Relaxed structures from a DFT study of interstitial H near the interface of nitrided SiO2 on the polar faces of 4H-SiC

They can include metastable forms and reference structures, such as a clean host or a free molecule. Learned potentials proposed many of the starting structures, and made any amorphous part.

A periodic cell (C83H4N13O62Si122, net moment 1 μB), relaxed in r2SCAN:
284
Lattice="11.0972 0 0 -0.4268 11.089 0 -0.4669 -0.38 26.8402" pbc="T T T"
Si 5.05 7.886 0.288
C 8.004 0.722 0.545
C 6.39 6.503 0.602
C 2.037 2.067 0.71
C 0.22 7.962 0.669
N 5.434 9.56 0.723
C 10.146 2.962 0.79
N 5.016 1.382 0.922
N 4.201 4.3 0.949
C 1.226 5.076 0.886
N 8.398 8.802 0.869
N 2.466 10.262 0.935
N 10.558 10.986 0.902
N 7.099 3.624 0.978
N 9.257 5.834 0.998
C 3.484 7.377 1.071
Si 7.124 10.011 1.228
Si 9.745 1.156 1.307
Si 2.032 8.557 1.324
Si 10.071 9.305 1.308
Si 4.146 10.754 1.339
Si 1.589 0.337 1.365
Si 6.689 1.917 1.353
Si 3.765 2.603 1.354
Si 0.779 3.352 1.431
Si 8.787 4.15 1.427
Si 5.837 4.801 1.415
Si 2.966 5.56 1.388
Si 8.059 7.093 1.369
Si -0.145 6.261 1.458
H 3.983 7.572 2.07
C 9.686 1.148 3.212
C 6.712 1.867 3.243
C 1.971 8.523 3.244
C 10.116 9.257 3.216
C 7.116 10.037 3.162
C 4.154 10.731 3.232
C 1.581 0.388 3.253
C 3.716 2.604 3.252
C 0.746 3.341 3.298
C 8.832 4.102 3.297
C 5.853 4.852 3.289
C 2.883 5.563 3.295
C -0.121 6.303 3.314
C 7.969 7.07 3.252
C 4.982 7.789 3.521
Si 8.83 10.503 3.838
Si 6.276 0.149 3.875
Si 3.293 0.881 3.881
Si 0.302 1.616 3.887
Si 8.409 2.367 3.889
Si 5.429 3.103 3.891
Si 2.452 3.842 3.913
Si 10.549 4.574 3.92
Si 7.554 5.343 3.914
Si 1.593 6.797 3.91
Si 9.686 7.549 3.897
Si 6.714 8.315 3.873
Si 3.677 9.041 3.919
Si 0.712 9.751 3.884
Si 4.566 6.039 3.96
C 8.828 10.493 5.749
C 6.273 0.145 5.781
C 3.292 0.883 5.781
C 0.298 1.615 5.78
C 8.411 2.362 5.783
C 5.433 3.103 5.784
C 2.444 3.84 5.801
C 10.547 4.579 5.801
C 7.554 5.336 5.801
C 4.573 6.052 5.839
C 1.587 6.8 5.806
C 9.683 7.545 5.788
C 6.707 8.296 5.792
C 3.692 9.03 5.818
C 0.717 9.749 5.782
Si 1.58 0.38 6.399
Si 9.687 1.12 6.393
Si 6.706 1.869 6.414
Si 3.726 2.61 6.409
Si 0.733 3.343 6.409
Si 8.832 4.095 6.405
Si 5.854 4.825 6.436
Si 2.866 5.565 6.431
Si -0.13 6.314 6.41
Si 7.981 7.058 6.425
Si 4.991 7.793 6.422
Si 1.993 8.525 6.438
Si 10.108 9.269 6.409
Si 7.128 10.012 6.414
Si 4.138 10.747 6.428
C 1.583 0.375 8.281
C 9.687 1.113 8.274
C 6.705 1.871 8.307
C 3.732 2.612 8.291
C 0.733 3.345 8.292
C 8.825 4.097 8.281
C 5.85 4.826 8.322
C 2.871 5.569 8.308
C -0.137 6.318 8.29
C 7.979 7.052 8.318
C 4.99 7.787 8.317
C 1.998 8.52 8.333
C 10.113 9.269 8.306
C 7.124 10.006 8.308
C 4.139 10.741 8.322
Si -0.119 -0.096 8.935
Si 7.984 0.639 8.939
Si 4.996 1.378 8.946
Si 2.032 2.089 8.891
Si 10.091 2.846 8.87
Si 7.132 3.599 8.943
Si 1.157 5.103 8.898
Si 9.265 5.812 8.937
Si 8.409 8.781 8.944
Si 4.142 4.334 8.953
Si 6.27 6.555 8.95
Si 3.284 7.288 8.963
Si 0.285 8.03 8.957
Si 5.418 9.504 8.953
Si 2.427 10.246 8.96
C 10.083 2.844 10.722
C -0.111 -0.088 10.843
C 7.986 0.642 10.838
C 4.991 1.376 10.842
C 2.042 2.078 10.754
C 7.137 3.604 10.839
C 1.16 5.114 10.759
C 9.268 5.808 10.84
C 6.273 6.552 10.847
C 8.412 8.787 10.839
C 4.144 4.335 10.862
C 3.277 7.279 10.869
C 0.275 8.026 10.866
C 5.412 9.492 10.854
C 2.421 10.239 10.871
Si 0.729 3.342 11.161
Si 9.707 1.152 11.444
Si 8.864 4.072 11.448
Si 7.988 7.056 11.444
Si 1.587 0.404 11.507
Si 6.699 1.881 11.451
Si 3.702 2.608 11.47
Si 5.862 4.829 11.487
Si 2.841 5.548 11.494
Si -0.125 6.284 11.495
Si 4.984 7.758 11.501
Si 1.982 8.504 11.492
Si 10.116 9.29 11.483
Si 7.118 10.007 11.463
Si 4.139 10.735 11.469
C 0.73 3.335 12.886
C 9.723 1.178 13.346
C 6.683 1.89 13.321
C 7.996 7.066 13.309
C 3.686 2.617 13.38
C 8.898 4.058 13.371
C 5.9 4.837 13.404
C 2.821 5.509 13.43
C -0.132 6.261 13.449
C 4.967 7.727 13.425
C 1.968 8.493 13.377
C 10.113 9.322 13.394
C 7.111 10.015 13.351
C 4.136 10.718 13.36
C 1.59 0.424 13.5
Si 0.356 1.846 13.911
Si 8.404 2.365 13.94
Si 2.21 3.743 13.899
Si -0.377 4.391 13.913
Si 7.657 5.34 13.934
Si 3.684 8.989 13.937
Si 6.256 0.164 13.955
Si 3.332 0.893 14.013
Si 5.42 3.131 14.001
Si 9.675 7.593 13.964
Si 6.697 8.27 13.981
Si 8.804 10.561 13.957
Si 4.545 5.965 14.066
Si 1.565 6.74 14.082
Si 0.721 9.75 14.079
C 0.734 3.309 15.208
O 7.934 5.473 15.549
H 6.709 8.264 15.462
O 3.634 0.966 15.639
O 8.386 2.197 15.581
O 3.493 8.943 15.562
O 8.557 10.745 15.595
N 6.304 0.407 15.7
O 4.526 5.666 15.707
N 9.502 7.797 15.676
N 5.37 3.099 15.764
N 0.748 9.433 15.828
N 1.63 6.798 15.858
Si 7.923 0.758 16.209
Si 5.055 1.456 16.299
H 0.721 3.283 16.297
Si 2.142 8.435 16.302
Si 8.971 6.345 16.436
Si 5.001 4.487 16.745
O 10.338 5.457 16.693
Si -0.611 8.787 16.705
Si 0.601 6.256 17.162
O 6.116 5.187 17.703
O 0.031 7.684 17.723
O 7.916 0.871 17.791
O 8.204 6.805 17.755
O 2.614 8.394 17.827
O 9.797 9.712 17.837
O 4.905 1.488 17.914
O 3.935 3.91 17.87
Si 6.855 6.364 18.517
O 1.148 5.64 18.579
O 5.928 7.678 18.714
Si 4.01 2.555 18.773
O 0.259 0.676 18.902
O 2.52 1.974 18.995
Si 10.013 10.463 19.247
Si 7.614 0.359 19.286
O 5.999 10.34 19.32
O 2.048 10.4 19.34
Si 2.461 8.836 19.36
Si 1.726 0.725 19.599
Si 5.518 8.843 19.765
O 8.553 10.78 19.788
O 7.412 5.808 19.919
Si 0.667 6.359 19.993
O 3.929 8.777 20.03
O 10.121 6.202 20.089
O 1.413 7.821 20.078
O 7.408 1.686 20.179
O 4.668 2.713 20.233
O -0.377 9.793 20.586
Si 8.787 5.493 20.71
O 8.89 3.866 20.799
O 1.475 0.81 21.212
O 6.244 8.489 21.163
O 1.183 5.61 21.329
Si 7.925 2.686 21.354
Si 5.128 2.496 21.764
Si 0.233 10.635 21.859
O 6.538 3.286 21.974
O 5.388 0.945 22.199
O 8.528 6.043 22.194
O 7.577 10.539 22.15
O 8.737 1.884 22.508
Si 6.7 9.243 22.5
O 3.957 2.998 22.735
O 10.549 0.029 22.794
O 1.26 9.84 22.832
Si 1.361 5.771 22.925
Si 9.007 0.37 23.016
O 2.562 6.863 23.232
O 1.833 4.321 23.435
Si 7.762 6.659 23.445
O 7.61 8.253 23.357
O 5.43 9.722 23.379
Si 5.303 0.136 23.605
O 6.241 6.049 23.584
O -0.021 6.21 23.669
O 3.768 -0.006 24.017
Si 3.155 3.609 23.982
Si 2.007 10.213 24.232
O 8.645 0.045 24.577
O 4.234 4.627 24.662
O 8.654 6.415 24.739
O 6.155 0.874 24.792
Si 2.661 7.252 24.815
Si 5.305 5.784 24.85
O 2.636 2.497 25.034
Si 10.201 6.069 25.044
O 2.388 8.835 24.988
O 1.511 0.075 25.155
O -0.057 2.111 25.2
O 8.286 2.407 25.345
O 10.096 4.478 25.425
O 4.403 7.175 25.36
Si 7.623 0.9 25.518
Si 1.423 1.615 25.674
O 1.962 6.191 25.687
Si 9.768 2.935 25.806
O 6.296 5.631 26.109
O -0.449 7.25 26.104
H 0.812 4.719 26.639

A periodic cell (C83H4N13O62Si122, charge +1), relaxed in r2SCAN:
284
Lattice="11.0972 0 0 -0.4268 11.089 0 -0.4669 -0.38 26.8402" pbc="T T T"
Si 5.051 7.886 0.321
C 7.984 0.705 0.545
C 6.373 6.484 0.62
C 3.234 7.277 0.576
C 2.022 2.058 0.711
C 0.189 7.954 0.691
N 5.405 9.55 0.734
C 10.128 2.947 0.791
N 5 1.366 0.92
C 1.213 5.064 0.87
N 8.375 8.788 0.871
N 2.443 10.248 0.925
N 10.539 10.973 0.897
N 7.084 3.61 0.979
N 4.188 4.281 0.957
N 9.241 5.824 1.001
Si 7.112 10.003 1.244
Si 9.727 1.141 1.311
Si 1.989 8.556 1.326
Si 10.045 9.297 1.31
Si 4.122 10.749 1.346
Si 1.567 0.327 1.363
Si 6.676 1.901 1.359
Si 3.752 2.58 1.363
Si 0.759 3.335 1.431
Si 8.772 4.135 1.436
Si 5.827 4.777 1.432
Si 2.949 5.51 1.423
Si 8.048 7.084 1.39
Si -0.166 6.251 1.471
H 4.956 7.691 2.321
C 1.576 0.374 3.247
C 9.678 1.134 3.211
C 6.704 1.853 3.243
C 1.992 8.492 3.22
C 10.115 9.24 3.212
C 7.108 10.02 3.169
C 4.146 10.714 3.231
C 3.71 2.589 3.254
C 0.74 3.331 3.293
C 8.825 4.088 3.299
C 5.846 4.837 3.296
C 2.886 5.567 3.29
C -0.125 6.287 3.317
C 7.963 7.057 3.263
C 4.984 7.76 3.409
Si 8.827 10.489 3.845
Si 6.27 0.137 3.881
Si 3.286 0.865 3.887
Si 0.296 1.602 3.89
Si 8.402 2.353 3.895
Si 5.424 3.087 3.9
Si 2.447 3.825 3.915
Si 10.541 4.559 3.929
Si 7.55 5.328 3.926
Si 1.587 6.784 3.914
Si 9.682 7.536 3.906
Si 6.712 8.299 3.902
Si 3.687 9.015 3.909
Si 0.715 9.736 3.876
Si 4.57 6.03 3.974
C 6.27 0.132 5.781
C 3.289 0.869 5.78
C 0.296 1.603 5.777
C 8.407 2.349 5.784
C 5.429 3.092 5.787
C 2.443 3.832 5.796
C 10.544 4.566 5.803
C 7.55 5.324 5.805
C 4.572 6.045 5.835
C 1.585 6.788 5.802
C 9.681 7.533 5.79
C 6.699 8.282 5.795
C 3.698 9.008 5.8
C 0.721 9.731 5.771
C 8.826 10.479 5.75
Si 1.578 0.367 6.401
Si 9.685 1.108 6.398
Si 6.703 1.856 6.421
Si 3.724 2.598 6.414
Si 0.73 3.331 6.413
Si 8.828 4.082 6.413
Si 5.851 4.814 6.444
Si 2.865 5.555 6.438
Si -0.133 6.301 6.416
Si 7.977 7.046 6.435
Si 4.989 7.781 6.438
Si 1.998 8.511 6.438
Si 10.109 9.255 6.412
Si 7.125 9.999 6.422
Si 4.136 10.731 6.428
C 1.582 0.363 8.28
C 9.686 1.103 8.275
C 6.703 1.861 8.309
C 3.73 2.602 8.291
C 0.732 3.335 8.291
C 8.824 4.087 8.284
C 5.847 4.817 8.324
C 2.87 5.559 8.308
C -0.138 6.308 8.291
C 7.979 7.042 8.321
C 4.989 7.777 8.322
C 1.999 8.51 8.33
C 10.114 9.259 8.306
C 7.123 9.996 8.31
C 4.136 10.728 8.319
Si -0.12 -0.106 8.939
Si 7.983 0.629 8.944
Si 4.994 1.367 8.949
Si 2.031 2.078 8.894
Si 10.09 2.836 8.874
Si 7.13 3.589 8.948
Si 1.157 5.093 8.902
Si 9.265 5.803 8.943
Si 8.409 8.772 8.95
Si 4.14 4.324 8.959
Si 6.269 6.544 8.958
Si 3.282 7.278 8.969
Si 0.286 8.021 8.961
Si 5.417 9.496 8.959
Si 2.426 10.235 8.964
C 10.084 2.836 10.723
C -0.112 -0.097 10.845
C 7.986 0.634 10.84
C 4.99 1.368 10.842
C 2.042 2.069 10.755
C 7.137 3.596 10.841
C 1.16 5.106 10.761
C 9.269 5.801 10.843
C 8.412 8.78 10.842
C 4.144 4.328 10.866
C 6.272 6.545 10.85
C 3.276 7.271 10.873
C 0.276 8.018 10.868
C 5.411 9.485 10.857
C 2.421 10.23 10.873
Si 0.729 3.334 11.165
Si 9.707 1.144 11.448
Si 7.988 7.048 11.45
Si 1.587 0.396 11.512
Si 6.698 1.873 11.455
Si 3.701 2.6 11.475
Si 8.864 4.064 11.451
Si 5.863 4.821 11.492
Si 2.841 5.54 11.501
Si -0.124 6.277 11.501
Si 4.984 7.752 11.506
Si 1.982 8.497 11.499
Si 10.116 9.282 11.488
Si 7.118 10 11.468
Si 4.138 10.728 11.475
C 0.732 3.328 12.889
C 9.724 1.172 13.347
C 6.682 1.885 13.324
C 7.997 7.06 13.314
C 3.686 2.612 13.384
C 8.9 4.052 13.369
C 5.902 4.833 13.406
C 2.823 5.505 13.438
C 4.967 7.724 13.427
C 1.967 8.488 13.383
C 10.112 9.315 13.398
C 7.109 10.01 13.356
C 4.136 10.715 13.365
C 1.59 0.418 13.504
C -0.129 6.255 13.456
Si 0.356 1.84 13.914
Si 8.405 2.361 13.94
Si 2.211 3.737 13.905
Si -0.376 4.384 13.915
Si 7.661 5.332 13.938
Si 3.684 8.986 13.941
Si 6.254 0.161 13.962
Si 3.332 0.889 14.021
Si 5.42 3.128 14.003
Si 9.677 7.586 13.968
Si 6.698 8.265 13.986
Si 8.803 10.556 13.961
Si 4.549 5.965 14.066
Si 1.567 6.736 14.093
Si 0.718 9.747 14.082
C 0.734 3.302 15.211
H 6.71 8.257 15.467
O 3.636 0.968 15.648
O 8.388 2.197 15.581
O 7.953 5.457 15.554
O 3.493 8.949 15.566
O 8.554 10.743 15.598
N 6.301 0.411 15.709
O 4.542 5.682 15.709
N 9.51 7.781 15.682
N 5.371 3.105 15.767
N 0.74 9.437 15.834
N 1.637 6.805 15.874
Si 7.923 0.76 16.21
Si 5.055 1.464 16.308
H 0.718 3.277 16.3
Si 2.139 8.448 16.306
Si 8.99 6.326 16.441
Si 5.007 4.499 16.741
O 10.361 5.45 16.717
Si -0.617 8.783 16.709
Si 0.615 6.265 17.183
O 6.121 5.184 17.715
O 0.035 7.692 17.741
O 7.921 0.883 17.792
O 8.23 6.782 17.765
O 2.602 8.437 17.836
O 9.764 9.7 17.837
O 4.903 1.514 17.927
O 3.922 3.936 17.855
Si 6.873 6.36 18.518
O 1.168 5.665 18.612
O 5.963 7.689 18.703
Si 4.009 2.594 18.771
O 0.295 0.656 18.852
O 2.526 2.007 19.022
Si 10.018 10.475 19.224
Si 7.632 0.394 19.293
O 6.035 10.354 19.348
Si 2.485 8.866 19.37
O 2.094 10.434 19.403
Si 1.733 0.747 19.598
O 9.014 -0.236 19.807
Si 5.546 8.849 19.753
O 7.427 5.814 19.931
Si 0.688 6.398 20.013
O 3.959 8.78 20.021
O 10.148 6.235 20.125
O 1.445 7.85 20.108
O 7.421 1.736 20.172
O 4.665 2.807 20.23
O -0.375 9.794 20.561
Si 8.804 5.529 20.725
O 8.933 3.906 20.854
O 1.417 0.85 21.204
O 6.249 8.467 21.16
Si 7.946 2.718 21.357
O 1.203 5.671 21.384
Si 5.155 2.586 21.745
Si 0.206 10.649 21.831
O 6.569 3.36 21.963
O 5.43 1.036 22.161
O 8.548 6.132 22.2
O 7.547 10.53 22.156
O 8.725 1.881 22.513
Si 6.638 9.255 22.495
O 10.524 -0.002 22.79
O 4.006 3.092 22.759
O 1.261 9.87 22.802
Si 8.986 0.361 23.01
Si 1.332 5.768 22.974
O 5.33 9.77 23.304
Si 7.728 6.683 23.443
O 2.533 6.823 23.41
O 7.469 8.262 23.43
Si 5.29 0.212 23.547
O 1.816 4.338 23.518
O 6.247 5.971 23.574
O -0.005 6.207 23.77
O 3.731 0.177 23.898
Si 3.164 3.622 24.009
Si 2.025 10.339 24.153
O 8.63 0.034 24.575
O 4.16 4.701 24.74
O 6.14 0.871 24.779
O 8.61 6.463 24.755
Si 2.851 7.457 24.835
Si 5.331 5.769 24.857
O 2.557 9.008 24.919
O 1.505 0.111 25.128
O 2.645 2.515 25.06
Si 10.125 6.061 25.08
O -0.059 2.145 25.201
O 8.262 2.39 25.348
O 4.511 7.246 25.328
O 10.021 4.473 25.433
Si 7.603 0.881 25.514
Si 1.414 1.637 25.68
Si 9.737 2.919 25.812
O 6.294 5.623 26.131
O 2.216 6.621 26.062
O -0.397 7.196 26.119
H 0.784 4.682 26.621

A periodic cell (C83H4N13O62Si122, charge +1), relaxed in r2SCAN:
284
Lattice="11.0972 0 0 -0.4268 11.089 0 -0.4669 -0.38 26.8402" pbc="T T T"
C 7.995 0.702 0.54
C 2.032 2.058 0.71
C 6.382 6.482 0.698
C 3.297 7.282 0.663
C 0.214 7.948 0.682
C 10.138 2.94 0.791
N 5.012 1.367 0.927
C 1.225 5.058 0.862
N 8.385 8.787 0.882
N 5.42 9.562 0.85
N 2.458 10.251 0.941
N 10.551 10.972 0.898
N 7.104 3.598 0.971
N 4.202 4.276 0.968
N 9.264 5.822 1.008
Si 5.087 7.836 1.105
Si 7.124 10.016 1.24
Si 9.736 1.139 1.303
Si 6.692 1.895 1.348
Si 1.998 8.56 1.316
Si 10.056 9.293 1.292
Si 4.141 10.757 1.349
Si 1.579 0.33 1.357
Si 3.76 2.581 1.357
Si 0.77 3.33 1.421
Si 8.788 4.131 1.427
Si 5.852 4.76 1.425
Si 2.955 5.501 1.416
Si 8.067 7.073 1.386
Si -0.147 6.248 1.463
H 3.948 7.822 2.785
C 4.992 7.7 3.137
C 1.579 0.38 3.249
C 9.684 1.134 3.21
C 6.716 1.853 3.241
C 2.001 8.507 3.236
C 10.122 9.239 3.207
C 7.122 10.032 3.175
C 4.151 10.745 3.248
C 3.716 2.593 3.255
C 0.747 3.334 3.289
C 8.836 4.09 3.295
C 5.868 4.806 3.295
C 2.886 5.563 3.29
C -0.118 6.293 3.315
C 7.956 7.06 3.264
Si 8.84 10.491 3.848
Si 6.286 0.151 3.887
Si 3.279 0.887 3.898
Si 0.298 1.607 3.887
Si 8.412 2.355 3.892
Si 5.433 3.075 3.902
Si 2.449 3.824 3.915
Si 10.55 4.562 3.924
Si 7.56 5.321 3.922
Si 4.591 5.987 3.926
Si 1.589 6.784 3.921
Si 9.684 7.541 3.905
Si 6.713 8.325 3.854
Si 0.707 9.748 3.88
Si 3.638 9.127 3.961
C 6.681 8.284 5.749
C 6.275 0.141 5.783
C 3.29 0.875 5.788
C 0.3 1.607 5.776
C 8.413 2.352 5.782
C 5.433 3.092 5.788
C 2.447 3.834 5.795
C 10.549 4.57 5.8
C 7.557 5.323 5.799
C 4.581 6.058 5.795
C 1.588 6.792 5.803
C 9.683 7.537 5.788
C 3.706 9.012 5.803
C 0.723 9.737 5.774
C 8.832 10.48 5.751
Si 1.578 0.373 6.407
Si 9.689 1.111 6.399
Si 6.71 1.864 6.424
Si 3.728 2.604 6.419
Si 0.734 3.335 6.413
Si 8.835 4.084 6.411
Si 5.857 4.818 6.432
Si 2.872 5.559 6.425
Si -0.133 6.303 6.416
Si 7.976 7.047 6.417
Si 4.996 7.777 6.426
Si 1.99 8.511 6.442
Si 10.111 9.258 6.416
Si 7.126 10.002 6.409
Si 4.146 10.75 6.437
C 1.584 0.367 8.281
C 9.689 1.105 8.274
C 6.707 1.864 8.308
C 3.733 2.605 8.292
C 0.736 3.338 8.289
C 8.828 4.09 8.28
C 5.848 4.821 8.313
C 2.878 5.563 8.297
C -0.134 6.311 8.288
C 7.978 7.048 8.306
C 4.991 7.778 8.307
C 2.004 8.513 8.327
C 10.118 9.261 8.305
C 7.125 9.993 8.298
C 4.14 10.731 8.319
Si -0.117 -0.104 8.942
Si 7.987 0.63 8.94
Si 2.034 2.081 8.896
Si 10.094 2.839 8.873
Si 7.133 3.594 8.945
Si 1.162 5.096 8.898
Si 9.266 5.806 8.938
Si 8.411 8.773 8.945
Si 4.998 1.372 8.951
Si 4.144 4.328 8.957
Si 6.272 6.547 8.951
Si 3.286 7.279 8.965
Si 0.288 8.023 8.961
Si 5.421 9.496 8.954
Si 2.428 10.239 8.966
C 10.087 2.838 10.72
C -0.108 -0.095 10.843
C 7.989 0.634 10.834
C 4.993 1.369 10.84
C 2.045 2.071 10.754
C 7.139 3.599 10.835
C 1.165 5.109 10.756
C 9.271 5.804 10.836
C 6.275 6.547 10.842
C 8.415 8.781 10.835
C 5.415 9.486 10.849
C 4.147 4.33 10.861
C 3.28 7.273 10.867
C 0.279 8.02 10.864
C 2.424 10.232 10.871
Si 0.732 3.337 11.164
Si 9.71 1.146 11.447
Si 8.867 4.066 11.448
Si 7.99 7.05 11.447
Si 1.59 0.398 11.514
Si 6.701 1.875 11.452
Si 3.704 2.603 11.474
Si 5.866 4.824 11.489
Si 2.845 5.542 11.501
Si -0.121 6.278 11.499
Si 4.987 7.753 11.504
Si 1.985 8.498 11.498
Si 10.119 9.283 11.487
Si 7.121 10.001 11.465
Si 4.141 10.729 11.473
C 0.735 3.331 12.886
C 9.727 1.173 13.343
C 6.686 1.886 13.318
C 8 7.061 13.309
C 7.112 10.011 13.349
C 3.69 2.614 13.38
C 8.903 4.053 13.365
C 5.906 4.834 13.4
C 2.827 5.506 13.435
C 4.97 7.725 13.422
C 1.97 8.489 13.379
C 10.114 9.315 13.393
C 4.139 10.715 13.36
C 1.594 0.419 13.501
C -0.126 6.256 13.45
Si 0.36 1.841 13.912
Si 8.408 2.361 13.938
Si 2.215 3.739 13.903
Si -0.372 4.386 13.915
Si 7.664 5.334 13.936
Si 3.686 8.987 13.94
Si 6.258 0.162 13.959
Si 3.336 0.89 14.019
Si 5.425 3.13 14.001
Si 9.678 7.587 13.969
Si 6.7 8.266 13.983
Si 8.806 10.556 13.957
Si 4.553 5.966 14.066
Si 1.57 6.737 14.093
Si 0.72 9.746 14.083
C 0.737 3.302 15.208
O 7.955 5.457 15.549
H 6.711 8.259 15.464
O 3.642 0.971 15.643
O 8.392 2.194 15.577
O 3.491 8.949 15.562
O 8.558 10.741 15.591
N 6.305 0.411 15.701
O 4.554 5.683 15.705
N 9.508 7.782 15.679
N 5.379 3.106 15.761
N 0.74 9.433 15.83
N 1.639 6.802 15.869
Si 7.928 0.756 16.208
Si 5.061 1.467 16.306
H 0.721 3.277 16.297
Si 2.14 8.444 16.307
Si 8.992 6.324 16.443
Si 5.016 4.499 16.743
O 10.366 5.449 16.705
Si -0.618 8.781 16.711
Si 0.619 6.26 17.184
O 6.131 5.173 17.72
O 0.037 7.688 17.733
O 7.923 0.869 17.787
O 3.92 3.934 17.841
O 8.233 6.774 17.767
O 2.603 8.425 17.832
O 9.76 9.694 17.838
O 4.912 1.519 17.922
Si 6.881 6.349 18.532
O 1.174 5.657 18.607
O 5.963 7.675 18.699
O 0.29 0.65 18.838
Si 4.003 2.593 18.762
O 2.522 1.994 18.984
Si 10.016 10.472 19.227
Si 7.628 0.384 19.291
O 6.035 10.34 19.339
Si 2.479 8.855 19.37
O 2.086 10.423 19.385
Si 1.731 0.74 19.58
O 9.011 -0.239 19.807
Si 5.543 8.835 19.751
O 7.441 5.807 19.943
Si 0.695 6.376 20.023
O 3.955 8.774 20.011
O 10.154 6.212 20.113
O 1.441 7.836 20.102
O 7.415 1.733 20.154
O 4.641 2.812 20.223
O -0.372 9.8 20.564
Si 8.817 5.519 20.746
O 8.936 3.892 20.872
O 1.424 0.857 21.184
O 6.237 8.442 21.154
Si 7.93 2.708 21.35
O 1.205 5.647 21.387
Si 5.14 2.607 21.741
Si 0.216 10.661 21.829
O 6.558 3.373 21.927
O 5.438 1.059 22.152
O 8.593 6.144 22.214
O 7.589 10.438 22.167
O 8.672 1.84 22.508
Si 6.614 9.207 22.507
O 10.535 0.026 22.783
O 3.991 3.106 22.752
O 1.268 9.889 22.799
Si 8.982 0.328 22.999
Si 1.316 5.775 22.985
O 5.314 9.795 23.267
O 2.407 6.892 23.43
Si 5.283 0.228 23.53
O 1.832 4.362 23.55
Si 7.739 6.618 23.474
O 7.359 8.175 23.461
O 6.383 5.735 23.626
O -0.062 6.15 23.739
O 3.724 0.214 23.881
Si 3.188 3.649 24.028
Si 2.041 10.344 24.153
O 8.635 0.016 24.573
O 6.142 0.867 24.775
O 4.202 4.672 24.774
Si 5.315 5.835 24.818
O 8.638 6.512 24.797
O 4.599 7.299 24.826
Si 2.994 7.506 24.791
O 2.577 9.041 24.931
O 1.514 0.115 25.132
O 2.656 2.526 25.07
Si 10.136 6.053 25.079
O -0.05 2.148 25.204
O 8.271 2.376 25.349
Si 7.606 0.871 25.496
O 10.007 4.47 25.458
Si 1.429 1.642 25.668
Si 9.742 2.912 25.806
O 2.463 6.691 26.11
O -0.301 7.155 26.119
O 6.198 5.768 26.174
H 0.798 4.685 26.612
